Relaxed structures: Pnma GeS(100) on R-3m CdCN2(01-12)

5 cells of GeS(100) on 4 of CdCN2(01-12), with [010] along [2-1-10]; the film is strained by −1.9% and −4.3% in the plane and +1.2% along its normal. The learned potential PET-MAD placed the film on the substrate, for up to three pairs of terminations. DFT then relaxed up to 6 Å on each side of the interface, with the rest of the substrate held and the rest of the film rigid, and the same atoms of each slab alone.

The interface (28 C, 28 Cd, 50 Ge, 56 N and 50 S atoms), relaxed in r2SCAN+rVV10:
212
Lattice="3.5329 0 0 0 21.0903 0 0 0 57.6" pbc="T T F"
N 1.77 1.879 6.652
N 1.77 7.151 6.652
N 1.77 12.424 6.652
N 1.77 17.696 6.652
C 1.769 0.704 6.964
C 1.769 5.977 6.964
C 1.769 11.249 6.964
C 1.769 16.522 6.964
Cd 0.003 3.27 7.05
Cd 0.003 8.543 7.05
Cd 0.003 13.815 7.05
Cd 0.003 19.088 7.05
N 1.769 4.783 7.301
N 1.769 10.055 7.301
N 1.769 15.328 7.301
N 1.769 20.601 7.301
N 3.532 3.132 9.403
N 3.532 8.405 9.403
N 3.532 13.677 9.403
N 3.532 18.95 9.403
Cd 1.765 4.621 9.74
Cd 1.765 9.894 9.74
Cd 1.765 15.167 9.74
Cd 1.765 20.439 9.74
C 0 1.978 9.811
C 0 7.251 9.811
C 0 12.524 9.811
C 0 17.796 9.811
N 0.001 0.822 10.218
N 0.001 6.095 10.218
N 0.001 11.367 10.218
N 0.001 16.64 10.218
N 1.766 4.309 12.1
N 1.766 9.581 12.1
N 1.766 14.854 12.1
N 1.766 20.126 12.1
Cd 0 0.538 12.576
C 1.766 3.175 12.576
Cd 0 5.811 12.576
C 1.766 8.447 12.576
Cd 0 11.083 12.576
C 1.766 13.72 12.576
Cd 0 16.356 12.576
C 1.766 18.992 12.576
N 1.766 2.04 13.052
N 1.766 7.313 13.052
N 1.766 12.585 13.052
N 1.766 17.858 13.052
N 0 0.22 14.922
N 0 5.492 14.922
N 0 10.765 14.922
N 0 16.037 14.922
Cd 1.766 1.722 15.397
C 0 4.358 15.397
Cd 1.766 6.994 15.397
C 0 9.631 15.397
Cd 1.766 12.267 15.397
C 0 14.903 15.397
Cd 1.766 17.54 15.397
C 0 20.176 15.397
N 0 3.224 15.873
N 0 8.496 15.873
N 0 13.769 15.873
N 0 19.042 15.873
N 1.766 1.403 17.743
N 1.766 6.676 17.743
N 1.766 11.948 17.743
N 1.766 17.221 17.743
C 1.766 0.269 18.219
Cd 0 2.905 18.219
C 1.766 5.542 18.219
Cd 0 8.178 18.219
C 1.766 10.814 18.219
Cd 0 13.451 18.219
C 1.766 16.087 18.219
Cd 0 18.723 18.219
N 1.766 4.407 18.695
N 1.766 9.68 18.695
N 1.766 14.953 18.695
N 1.766 20.225 18.695
N 3.532 2.615 20.567
N 0 7.873 20.576
N 0 13.144 20.578
N 0 18.427 20.562
C 3.532 1.465 21.002
Cd 1.766 4.105 21.03
C 0 6.728 21.025
Cd 1.767 9.353 21.04
C 0 11.989 20.994
Cd 1.767 14.648 21.043
C 0 17.279 20.998
Cd 1.766 19.925 21.03
N 0 0.32 21.438
N 0.001 10.835 21.413
N 0 16.134 21.439
N 3.532 5.588 21.474
N 1.765 3.853 23.412
N 1.767 14.441 23.445
N 1.766 19.683 23.403
N 1.767 9.121 23.479
C 1.766 2.666 23.746
C 1.767 13.237 23.749
Cd 3.532 0.061 23.808
Cd 3.532 5.323 23.836
C 1.766 7.939 23.844
Cd 0.001 10.645 23.755
Cd 0 15.927 23.797
C 1.766 18.5 23.771
N 1.768 12.055 24.029
N 1.766 1.499 24.105
N 1.766 17.342 24.147
N 1.765 6.769 24.195
Ge 1.762 2.225 26.713
S 3.528 4.897 26.85
Ge 1.763 18.943 26.788
S 3.528 0.569 26.893
Ge 1.762 6.581 26.883
Ge 1.762 10.563 26.92
Ge 1.762 14.743 26.851
S 3.529 8.945 27.143
S 3.528 13.142 27.125
S 3.53 17.351 27.109
S 1.762 19.541 29.137
S 1.761 2.654 29.155
S 1.762 15.272 29.213
Ge 3.528 0.076 29.316
Ge 3.528 4.268 29.308
S 1.761 11.043 29.279
S 1.761 6.791 29.36
Ge 3.528 12.659 29.526
Ge 3.529 16.888 29.49
Ge 3.528 8.393 29.583
Ge 1.762 1.022 32.152
Ge 1.762 5.24 32.152
Ge 1.762 9.458 32.152
Ge 1.762 13.676 32.152
Ge 1.762 17.895 32.152
S 3.527 2.626 32.444
S 3.527 6.844 32.444
S 3.527 11.062 32.444
S 3.527 15.28 32.444
S 3.527 19.498 32.444
S 1.761 0.517 34.553
S 1.761 4.736 34.553
S 1.761 8.954 34.553
S 1.761 13.172 34.553
S 1.761 17.39 34.553
Ge 3.525 3.13 34.846
Ge 3.525 7.348 34.846
Ge 3.525 11.566 34.846
Ge 3.525 15.784 34.846
Ge 3.525 20.002 34.846
Ge 1.753 2.205 37.471
Ge 1.753 6.423 37.471
Ge 1.753 10.641 37.471
Ge 1.753 14.859 37.471
Ge 1.753 19.077 37.471
S 3.522 0.602 37.767
S 3.522 4.82 37.767
S 3.522 9.038 37.767
S 3.522 13.256 37.767
S 3.522 17.474 37.767
S 1.756 2.71 39.866
S 1.756 6.928 39.866
S 1.756 11.146 39.866
S 1.756 15.364 39.866
S 1.756 19.582 39.866
Ge 3.525 0.098 40.163
Ge 3.525 4.316 40.163
Ge 3.525 8.534 40.163
Ge 3.525 12.752 40.163
Ge 3.525 16.97 40.163
Ge 1.762 1.022 42.795
Ge 1.762 5.24 42.795
Ge 1.762 9.458 42.795
Ge 1.762 13.676 42.795
Ge 1.762 17.895 42.795
S 3.527 2.626 43.087
S 3.527 6.844 43.087
S 3.527 11.062 43.087
S 3.527 15.28 43.087
S 3.527 19.498 43.087
S 1.761 0.517 45.196
S 1.761 4.736 45.196
S 1.761 8.954 45.196
S 1.761 13.172 45.196
S 1.761 17.39 45.196
Ge 3.525 3.13 45.488
Ge 3.525 7.348 45.488
Ge 3.525 11.566 45.488
Ge 3.525 15.784 45.488
Ge 3.525 20.002 45.488
Ge 1.747 2.282 48.193
Ge 1.747 6.5 48.193
Ge 1.747 10.718 48.193
Ge 1.747 14.936 48.193
Ge 1.747 19.154 48.193
S 3.519 0.678 48.505
S 3.519 4.896 48.505
S 3.519 9.114 48.505
S 3.519 13.332 48.505
S 3.519 17.551 48.505
S 1.75 2.796 50.556
S 1.75 7.014 50.556
S 1.75 11.232 50.556
S 1.75 15.45 50.556
S 1.75 19.668 50.556
Ge 3.518 0.182 50.884
Ge 3.518 4.4 50.884
Ge 3.518 8.618 50.884
Ge 3.518 12.836 50.884
Ge 3.518 17.054 50.884

The strained slab of Pnma GeS(100) alone (50 Ge and 50 S atoms), relaxed in r2SCAN+rVV10:
100
Lattice="3.5329 0 0 0 21.0903 0 0 0 38.4" pbc="T T F"
Ge 1.765 2.23 7.168
Ge 1.765 6.448 7.168
Ge 1.765 10.666 7.168
Ge 1.765 14.884 7.168
Ge 1.765 19.102 7.168
S 3.532 0.63 7.467
S 3.532 4.848 7.467
S 3.532 9.066 7.467
S 3.532 13.284 7.467
S 3.532 17.502 7.467
S 1.763 2.728 9.531
S 1.763 6.946 9.531
S 1.763 11.164 9.531
S 1.763 15.382 9.531
S 1.763 19.6 9.531
Ge 3.53 0.11 9.835
Ge 3.53 4.329 9.835
Ge 3.53 8.547 9.835
Ge 3.53 12.765 9.835
Ge 3.53 16.983 9.835
Ge 1.777 0.986 12.53
Ge 1.777 5.204 12.53
Ge 1.777 9.422 12.53
Ge 1.777 13.64 12.53
Ge 1.777 17.859 12.53
S 0.009 2.59 12.822
S 0.009 6.808 12.822
S 0.009 11.026 12.822
S 0.009 15.245 12.822
S 0.009 19.463 12.822
S 1.776 0.482 14.931
S 1.776 4.7 14.931
S 1.776 8.918 14.931
S 1.776 13.136 14.931
S 1.776 17.354 14.931
Ge 0.007 3.094 15.224
Ge 0.007 7.312 15.224
Ge 0.007 11.53 15.224
Ge 0.007 15.748 15.224
Ge 0.007 19.966 15.224
Ge 1.768 2.169 17.849
Ge 1.768 6.387 17.849
Ge 1.768 10.605 17.849
Ge 1.768 14.823 17.849
Ge 1.768 19.041 17.849
S 0.004 0.566 18.145
S 0.004 4.784 18.145
S 0.004 9.002 18.145
S 0.004 13.22 18.145
S 0.004 17.438 18.145
S 1.771 2.674 20.244
S 1.771 6.892 20.244
S 1.771 11.11 20.244
S 1.771 15.328 20.244
S 1.771 19.546 20.244
Ge 0.007 0.062 20.541
Ge 0.007 4.28 20.541
Ge 0.007 8.498 20.541
Ge 0.007 12.716 20.541
Ge 0.007 16.934 20.541
Ge 1.777 0.986 23.173
Ge 1.777 5.204 23.173
Ge 1.777 9.422 23.173
Ge 1.777 13.64 23.173
Ge 1.777 17.859 23.173
S 0.009 2.59 23.465
S 0.009 6.808 23.465
S 0.009 11.026 23.465
S 0.009 15.245 23.465
S 0.009 19.463 23.465
S 1.776 0.482 25.574
S 1.776 4.7 25.574
S 1.776 8.918 25.574
S 1.776 13.136 25.574
S 1.776 17.354 25.574
Ge 0.007 3.094 25.866
Ge 0.007 7.312 25.866
Ge 0.007 11.53 25.866
Ge 0.007 15.748 25.866
Ge 0.007 19.966 25.866
Ge 1.762 2.246 28.57
Ge 1.762 6.464 28.57
Ge 1.762 10.682 28.57
Ge 1.762 14.9 28.57
Ge 1.762 19.118 28.57
S 0.001 0.642 28.883
S 0.001 4.861 28.883
S 0.001 9.079 28.883
S 0.001 13.297 28.883
S 0.001 17.515 28.883
S 1.765 2.76 30.934
S 1.765 6.978 30.934
S 1.765 11.196 30.934
S 1.765 15.414 30.934
S 1.765 19.632 30.934
Ge 0 0.146 31.262
Ge 0 4.364 31.262
Ge 0 8.582 31.262
Ge 0 12.8 31.262
Ge 0 17.018 31.262
